Relaxed structures from a DFT study of Ag on Cu's site at the coherent twin boundary on (111) in Cu (Fm-3m)

They can include metastable forms and reference structures, such as a clean host or a free molecule. Learned potentials proposed many of the starting structures, and made any amorphous part.

A guest at one site (AgCu191), relaxed in r2SCAN:
192
Lattice="7.5852 -4.3793 0 0 8.7586 0 0 0 33.0426" pbc="T T T"
Cu 5.064 -2.924 2.065
Cu 1.294 -0.747 2.119
Cu 3.803 -0.737 2.072
Cu 6.322 -0.717 2.072
Cu 0 1.494 2.119
Cu 2.521 1.456 2.065
Cu 5.046 1.454 2.072
Cu 3.782 3.642 2.072
Cu 6.291 3.632 2.119
Cu 1.263 3.662 2.072
Cu 0 5.847 2.065
Cu 2.54 5.834 2.072
Cu 2.539 -1.466 4.149
Cu 5.062 -1.461 4.134
Cu 3.788 0.726 4.134
Cu 6.32 0.736 4.134
Cu 0 2.932 4.149
Cu 2.523 2.918 4.134
Cu 5.046 2.913 4.149
Cu 1.266 5.115 4.134
Cu 3.797 5.105 4.134
Cu 6.32 -3.649 4.15
Cu 1.265 0.731 4.15
Cu 0 7.297 4.15
Cu 3.797 -2.192 6.201
Cu 6.322 -2.188 6.204
Cu 0 0 6.207
Cu 2.529 -0.001 6.204
Cu 5.057 0 6.196
Cu 1.263 2.191 6.204
Cu 3.788 2.187 6.201
Cu 6.319 2.19 6.204
Cu 0 4.384 6.201
Cu 2.528 4.379 6.196
Cu 5.056 4.378 6.204
Cu 1.266 6.569 6.204
Cu 5.058 -2.92 8.269
Cu 1.265 -0.73 8.27
Cu 3.794 -0.73 8.266
Cu 6.321 -0.729 8.266
Cu 0 1.46 8.27
Cu 2.528 1.459 8.269
Cu 5.056 1.459 8.266
Cu 3.792 3.649 8.266
Cu 6.321 3.649 8.27
Cu 1.264 3.651 8.266
Cu 0 5.84 8.269
Cu 2.529 5.838 8.266
Cu 3.792 -2.19 10.333
Cu 6.321 -2.189 10.334
Cu 0 0 10.335
Cu 2.529 0 10.334
Cu 5.057 0 10.333
Cu 1.264 2.19 10.334
Cu 3.793 2.19 10.333
Cu 6.321 2.189 10.334
Cu 0 4.379 10.333
Cu 2.528 4.379 10.333
Cu 5.056 4.379 10.334
Cu 1.264 6.569 10.334
Cu 6.321 -3.649 12.394
Cu 2.528 -1.46 12.394
Cu 5.057 -1.46 12.394
Cu 1.264 0.73 12.394
Cu 3.793 0.73 12.394
Cu 6.321 0.73 12.394
Cu 0 2.92 12.394
Cu 2.529 2.92 12.394
Cu 5.057 2.92 12.394
Cu 1.264 5.109 12.394
Cu 3.792 5.109 12.394
Cu 0 7.299 12.394
Cu 5.057 -2.919 14.455
Cu 1.264 -0.73 14.455
Cu 3.793 -0.73 14.455
Cu 6.321 -0.73 14.455
Cu 0 1.46 14.455
Cu 2.529 1.46 14.455
Cu 5.057 1.46 14.455
Cu 1.264 3.649 14.455
Cu 3.793 3.65 14.455
Cu 6.321 3.649 14.455
Cu 0 5.839 14.455
Cu 2.528 5.839 14.455
Cu 3.793 -2.19 16.516
Cu 6.321 -2.19 16.516
Cu 0 0 16.516
Cu 2.528 0 16.516
Cu 5.057 0 16.516
Cu 1.264 2.19 16.516
Cu 3.793 2.19 16.516
Cu 6.321 2.19 16.516
Cu 0 4.379 16.516
Cu 2.528 4.379 16.516
Cu 5.057 4.379 16.516
Cu 1.264 6.569 16.516
Cu 6.321 -3.649 18.577
Cu 2.529 -1.46 18.577
Cu 5.057 -1.46 18.577
Cu 1.264 0.73 18.577
Cu 3.793 0.73 18.577
Cu 6.321 0.73 18.577
Cu 0 2.92 18.577
Cu 2.528 2.92 18.577
Cu 5.057 2.919 18.577
Cu 1.264 5.109 18.577
Cu 3.793 5.109 18.577
Cu 0 7.299 18.577
Cu 5.057 -2.92 20.638
Cu 1.264 -0.73 20.637
Cu 3.793 -0.73 20.638
Cu 6.321 -0.73 20.638
Cu 0 1.46 20.637
Cu 2.528 1.46 20.638
Cu 5.057 1.46 20.638
Cu 1.264 3.65 20.638
Cu 3.792 3.649 20.638
Cu 6.321 3.649 20.637
Cu 0 5.839 20.638
Cu 2.529 5.839 20.638
Cu 3.793 -2.19 22.698
Cu 6.321 -2.189 22.698
Cu 0 0 22.696
Cu 2.529 0 22.698
Cu 5.057 0 22.698
Cu 1.264 2.19 22.698
Cu 3.792 2.19 22.698
Cu 6.321 2.189 22.698
Cu 0 4.379 22.698
Cu 2.528 4.379 22.698
Cu 5.056 4.379 22.698
Cu 1.264 6.568 22.698
Cu 6.321 -3.649 24.761
Cu 2.528 -1.459 24.763
Cu 5.056 -1.459 24.765
Cu 1.265 0.73 24.761
Cu 3.794 0.73 24.765
Cu 6.321 0.729 24.765
Cu 0 2.919 24.763
Cu 2.529 2.92 24.765
Cu 5.058 2.92 24.763
Cu 1.264 5.108 24.765
Cu 3.792 5.11 24.765
Cu 0 7.298 24.761
Cu 3.788 -2.187 26.831
Cu 6.319 -2.19 26.827
Cu 0 0 26.824
Cu 2.529 0.001 26.827
Cu 5.057 0 26.835
Cu 1.266 2.19 26.827
Cu 3.797 2.192 26.831
Cu 6.322 2.188 26.827
Cu 0 4.374 26.831
Cu 2.528 4.379 26.835
Cu 5.056 4.381 26.827
Cu 1.263 6.568 26.827
Cu 5.046 -2.913 28.882
Cu 1.265 -0.731 28.881
Cu 3.788 -0.726 28.897
Cu 6.32 -0.736 28.897
Cu 0 1.461 28.881
Cu 2.539 1.466 28.882
Cu 5.062 1.461 28.897
Cu 1.266 3.644 28.897
Cu 6.32 3.649 28.881
Cu 3.797 3.653 28.897
Cu 0 5.826 28.882
Cu 2.523 5.841 28.897
Cu 6.291 -3.632 30.913
Cu 1.294 0.747 30.913
Cu 0 7.264 30.913
Cu 2.521 -1.456 30.966
Cu 5.046 -1.454 30.96
Cu 3.803 0.737 30.96
Cu 6.322 0.717 30.96
Cu 0 2.911 30.966
Cu 2.54 2.925 30.96
Cu 5.064 2.924 30.966
Cu 1.263 5.097 30.96
Cu 3.782 5.116 30.96
Cu 3.793 -2.19 33.037
Cu 6.293 -2.141 33.037
Ag 0 0 33.037
Cu 2.584 0 33.037
Cu 5.057 0 33.037
Cu 6.293 2.141 33.037
Cu 1.292 2.238 33.037
Cu 3.793 2.19 33.037
Cu 0 4.379 33.037
Cu 2.528 4.379 33.037
Cu 5.001 4.379 33.037
Cu 1.292 6.521 33.037
